Relaxed surfaces of WMo3Te8As8 (P3m1)

Miller indices refer to the conventional cell with roughly a = 7.1 Å, c = 11.4 Å. A slab's termination, or an adsorbate's site, needn't be the most stable one. Unless it was free, the lattice is the bulk crystal's, which may come from another functional.

A (0001) slab (8 As, 3 Mo, 8 Te and 1 W atoms), relaxed in r2SCAN+rVV10 with the first 4 atoms held:
20
Lattice="7.1292 0 0 -3.5646 6.174 0 0 0 23.1636" pbc="T T F"
Te 1.783 1.029 12.219
Te 5.346 1.029 12.219
Te 0 4.116 12.215
Te 3.565 4.115 12.219
As 0 0 7.362
As 3.565 -0.001 7.363
As -1.782 3.087 7.363
As 1.782 3.087 7.363
As 0 2.058 8.733
As 3.565 2.058 8.732
As -1.783 5.145 8.733
As 1.783 5.145 8.733
W 0 0 14.003
Mo -1.779 3.089 14.004
Mo 1.779 3.089 14.004
Mo 0 6.17 14.004
Te 1.783 1.029 15.789
Te 5.346 1.029 15.789
Te 0 4.116 15.792
Te 3.565 4.115 15.789

A (11-20) slab (32 As, 12 Mo, 32 Te and 4 W atoms), relaxed in r2SCAN+rVV10 with the first 30 atoms held:
80
Lattice="12.3481 0 0 0 11.7461 0 0 0 29" pbc="T T F"
W 6.174 0.005 12.718
Mo 12.343 0.006 12.718
Te 4.115 1.792 12.718
Te 10.29 1.796 12.718
As -0.001 5.12 12.718
As 6.174 5.119 12.718
As 2.058 6.488 12.718
As 8.232 6.489 12.718
Te 4.115 9.968 12.718
Te 10.29 9.964 12.718
Mo 3.089 0.006 14.504
Mo 9.263 0.006 14.496
Te 1.029 1.792 14.499
Te 7.203 1.792 14.501
As 3.087 5.12 14.501
As 9.261 5.12 14.5
As 5.145 6.489 14.5
As 11.319 6.489 14.5
Te 1.029 9.968 14.499
Te 7.204 9.968 14.501
W 0 0.005 16.282
Mo 6.169 0.006 16.282
Te 4.116 1.796 16.282
Te 10.289 1.792 16.282
As 0 5.119 16.282
As 6.173 5.12 16.282
As 2.058 6.489 16.282
As 8.232 6.488 16.282
Te 4.116 9.964 16.282
Te 10.289 9.968 16.282
Te 0.884 1.315 7.261
Te 0.875 10.325 7.289
As 9.295 5.36 7.645
As 11.307 6.53 7.654
Te 4.469 1.984 8.574
As 0.259 4.679 8.633
Te 4.482 9.665 8.62
Mo 2.797 11.697 8.718
As 7.975 7.107 8.764
Te 10.158 10.018 9.148
Te 10.194 1.744 9.173
As 6.479 5.236 9.319
As 1.755 6.504 9.337
W 12.213 11.735 9.476
Mo 5.056 11.719 10.312
As 8.74 5.401 10.367
As 11.84 6.235 10.373
Te 7.157 1.733 10.843
As 3.09 5.133 10.918
Te 7.163 9.985 10.877
Te 0.873 2.035 11.001
As 5.154 6.536 10.963
Te 0.857 9.708 11.024
Mo 9.251 11.735 11.023
Mo 2.526 11.739 11.051
Mo 8.7 11.739 17.949
Te 7.047 2.035 17.999
As 11.328 6.536 18.037
Te 7.031 9.708 17.976
Mo 3.077 11.735 17.977
As 9.264 5.133 18.082
Te 0.989 9.985 18.123
Te 0.983 1.733 18.157
As 2.566 5.401 18.633
As 5.666 6.235 18.627
Mo 11.231 11.719 18.688
W 6.038 11.735 19.524
As 0.305 5.236 19.681
As 7.929 6.504 19.663
Te 4.019 1.744 19.827
Te 3.984 10.018 19.852
As 1.801 7.107 20.236
Mo 8.971 11.697 20.282
Te 10.643 1.984 20.426
As 6.433 4.679 20.367
Te 10.656 9.665 20.38
As 5.133 6.53 21.346
As 3.121 5.36 21.355
Te 7.058 1.315 21.739
Te 7.049 10.325 21.711

A (01-13) slab (32 As, 12 Mo, 32 Te and 4 W atoms), relaxed in r2SCAN+rVV10 with the first 52 atoms held:
80
Lattice="7.1292 0 0 -3.5646 21.9326 0 0 0 32.1958" pbc="T T F"
Te 0 2.699 11.888
Te 3.565 2.7 11.884
W 0 0.003 12.295
Mo 3.565 0.007 12.297
As 0 12.166 12.33
As 3.565 12.165 12.331
As 1.782 10.563 12.936
As 5.347 10.563 12.936
Te -1.781 20.111 13.25
Te 1.781 20.111 13.25
Te 1.782 5.305 13.541
Te 5.348 5.305 13.541
Mo 1.786 2.608 13.946
Mo 5.343 2.608 13.946
As -1.782 14.772 13.983
As 1.782 14.772 13.983
As 0 13.169 14.589
As 3.565 13.17 14.589
Te 0 0.786 14.904
Te 3.565 0.784 14.906
Te 0 7.914 15.191
Te 3.565 7.913 15.195
Mo 0 5.221 15.603
W 3.565 5.217 15.601
As 0 17.379 15.637
As 3.565 17.38 15.637
As -1.783 15.776 16.242
As 1.783 15.776 16.242
Te 1.781 3.392 16.556
Te 5.348 3.392 16.556
Te 1.783 10.519 16.847
Te 5.346 10.519 16.847
Mo 1.778 7.822 17.253
Mo 5.351 7.822 17.253
As -1.783 19.986 17.29
As 1.783 19.986 17.29
As 0 18.384 17.896
As 3.565 18.383 17.896
Te 0 5.998 18.213
Te 3.565 6 18.21
Te 0 13.127 18.501
Te 3.565 13.128 18.497
As 0 0.66 18.944
As 3.565 0.661 18.943
W 0 10.431 18.908
Mo 3.565 10.435 18.91
As -1.782 20.99 19.549
As 1.782 20.99 19.549
Te 1.783 8.606 19.863
Te 5.346 8.606 19.863
Te -1.782 15.733 20.154
Te 1.782 15.733 20.154
As 1.787 3.701 7.934
As 5.342 3.7 7.935
As 0 2.104 8.267
As 3.564 2.326 8.86
As -0.001 6.734 9.203
As 3.564 6.688 9.198
As 1.76 5.172 9.94
As 5.368 5.172 9.941
Te -1.803 21.847 10.256
Te 1.803 21.847 10.255
As 1.785 9.484 10.7
As 5.344 9.484 10.7
As 0 7.916 11.383
As 3.564 7.899 11.373
Mo -1.786 12.969 20.596
Mo 1.786 12.969 20.596
Te 0 18.761 21.386
Te 3.564 19.148 21.432
Te 0 11.133 21.506
Te 3.565 11.136 21.514
W 3.565 15.116 22.185
Mo 0 15.318 22.151
Mo -2.04 17.254 22.467
Mo 2.039 17.254 22.468
Te -1.718 13.482 23.295
Te 1.718 13.482 23.294
Te 0 16.913 24.303
Te 3.565 16.49 24.544

A (01-13) slab (32 As, 12 Mo, 32 Te and 4 W atoms), relaxed in r2SCAN+rVV10 with the first 52 atoms held:
80
Lattice="7.1292 0 0 -3.5646 21.9326 0 0 0 32.1958" pbc="T T F"
Te 0 2.699 11.888
Te 3.565 2.7 11.884
W 0 0.003 12.295
Mo 3.565 0.007 12.297
As 0 12.166 12.33
As 3.565 12.165 12.331
As 1.782 10.563 12.936
As 5.347 10.563 12.936
Te -1.781 20.111 13.25
Te 1.781 20.111 13.25
Te 1.782 5.305 13.541
Te 5.348 5.305 13.541
Mo 1.786 2.608 13.946
Mo 5.343 2.608 13.946
As -1.782 14.772 13.983
As 1.782 14.772 13.983
As 0 13.169 14.589
As 3.565 13.17 14.589
Te 0 0.786 14.904
Te 3.565 0.784 14.906
Te 0 7.914 15.191
Te 3.565 7.913 15.195
Mo 0 5.221 15.603
W 3.565 5.217 15.601
As 0 17.379 15.637
As 3.565 17.38 15.637
As -1.783 15.776 16.242
As 1.783 15.776 16.242
Te 1.781 3.392 16.556
Te 5.348 3.392 16.556
Te 1.783 10.519 16.847
Te 5.346 10.519 16.847
Mo 1.778 7.822 17.253
Mo 5.351 7.822 17.253
As -1.783 19.986 17.29
As 1.783 19.986 17.29
As 0 18.384 17.896
As 3.565 18.383 17.896
Te 0 5.998 18.213
Te 3.565 6 18.21
Te 0 13.127 18.501
Te 3.565 13.128 18.497
As 0 0.66 18.944
As 3.565 0.661 18.943
W 0 10.431 18.908
Mo 3.565 10.435 18.91
As -1.782 20.99 19.549
As 1.782 20.99 19.549
Te 1.783 8.606 19.863
Te 5.346 8.606 19.863
Te -1.782 15.733 20.154
Te 1.782 15.733 20.154
As 1.783 3.722 7.858
As 5.348 3.722 7.858
As 0.001 2.141 8.172
As 3.565 2.147 8.193
As 0 6.661 9.225
As 3.565 6.659 9.223
As 1.782 5.1 9.932
As 5.348 5.1 9.932
Te -1.782 21.884 10.254
Te 1.782 21.884 10.254
As 1.783 9.447 10.713
As 5.347 9.447 10.713
As 0 7.871 11.398
As 3.565 7.869 11.397
Mo -1.786 12.971 20.596
Mo 1.786 12.971 20.596
Te 0 18.753 21.39
Te 3.565 19.156 21.443
Te 0 11.132 21.505
Te 3.565 11.135 21.514
W 3.565 15.114 22.186
Mo 0 15.321 22.15
Mo -2.044 17.255 22.469
Mo 2.044 17.255 22.469
Te -1.716 13.481 23.295
Te 1.716 13.482 23.294
Te 0 16.913 24.304
Te 3.565 16.484 24.546

A (10-13) slab (32 As, 12 Mo, 32 Te and 4 W atoms), relaxed in r2SCAN+rVV10 with the first 40 atoms held:
80
Lattice="7.1292 0 0 3.5646 21.9326 0 0 0 29.4376" pbc="T T F"
Te 3.565 0.298 12.039
Te 7.129 0.301 12.042
As 1.783 6.426 12.093
As 5.346 6.426 12.093
As 1.782 8.897 12.148
As 5.347 8.897 12.148
Te 3.565 15.104 12.331
Te 7.129 15.103 12.327
W 3.565 17.798 12.734
Mo 7.129 17.794 12.737
As 3.565 3.818 13.746
As 7.129 3.818 13.747
Te 5.348 19.625 13.692
Te 8.911 19.625 13.692
As 3.565 6.29 13.802
As 7.129 6.29 13.8
Te 5.346 12.498 13.983
Te 8.912 12.498 13.983
Mo 5.351 15.193 14.387
Mo 8.907 15.193 14.387
Te 3.565 17.016 15.346
Te 7.129 17.019 15.349
As 1.782 1.212 15.4
As 5.347 1.212 15.4
As 1.783 3.683 15.455
As 5.347 3.683 15.455
Te 3.565 9.889 15.634
Te 7.129 9.89 15.637
Mo 3.565 12.58 16.044
W 7.129 12.584 16.041
Te 5.346 14.411 16.999
Te 8.912 14.411 16.999
As 3.565 1.076 17.107
As 7.129 1.076 17.108
As 3.565 20.537 17.053
As 7.129 20.537 17.053
Te 1.781 7.284 17.29
Te 5.348 7.284 17.29
Mo 1.786 9.979 17.693
Mo 5.343 9.979 17.693
Te 1.783 1.222 7.456
Te 5.348 1.221 7.456
As 1.865 10.915 8.739
As 5.264 10.916 8.739
Te 3.565 20.311 8.99
Te 7.129 20.304 8.997
W 3.565 1.033 9.466
Mo 7.13 1.04 9.479
Te 1.783 2.926 10.332
Te 5.347 2.926 10.332
As 3.565 9.217 10.304
As 7.129 11.337 10.279
As 3.565 11.719 10.272
As 7.129 8.875 10.483
Te 5.347 17.714 10.673
Te 8.911 17.714 10.673
Mo 5.341 20.413 11.067
Mo 8.917 20.413 11.068
Te 3.566 3.999 18.34
Te 7.13 4.335 18.462
Te 3.565 11.817 18.636
Te 7.129 11.816 18.618
As 5.348 17.899 18.619
As 8.908 17.898 18.619
As 5.363 20.361 18.761
As 8.895 20.36 18.76
Mo 7.13 7.605 19.284
W 3.564 7.871 19.335
Mo 2.071 5.749 19.611
Mo 5.06 5.75 19.612
As 3.563 17.872 20.287
Te 1.699 9.491 20.412
Te 5.43 9.491 20.412
As 7.126 15.059 20.478
As 3.562 15.407 20.467
As 7.128 17.569 20.457
Te 7.13 6.021 21.448
Te 3.565 6.507 21.704
As 5.419 15.835 22.013
As 8.833 15.837 22.012
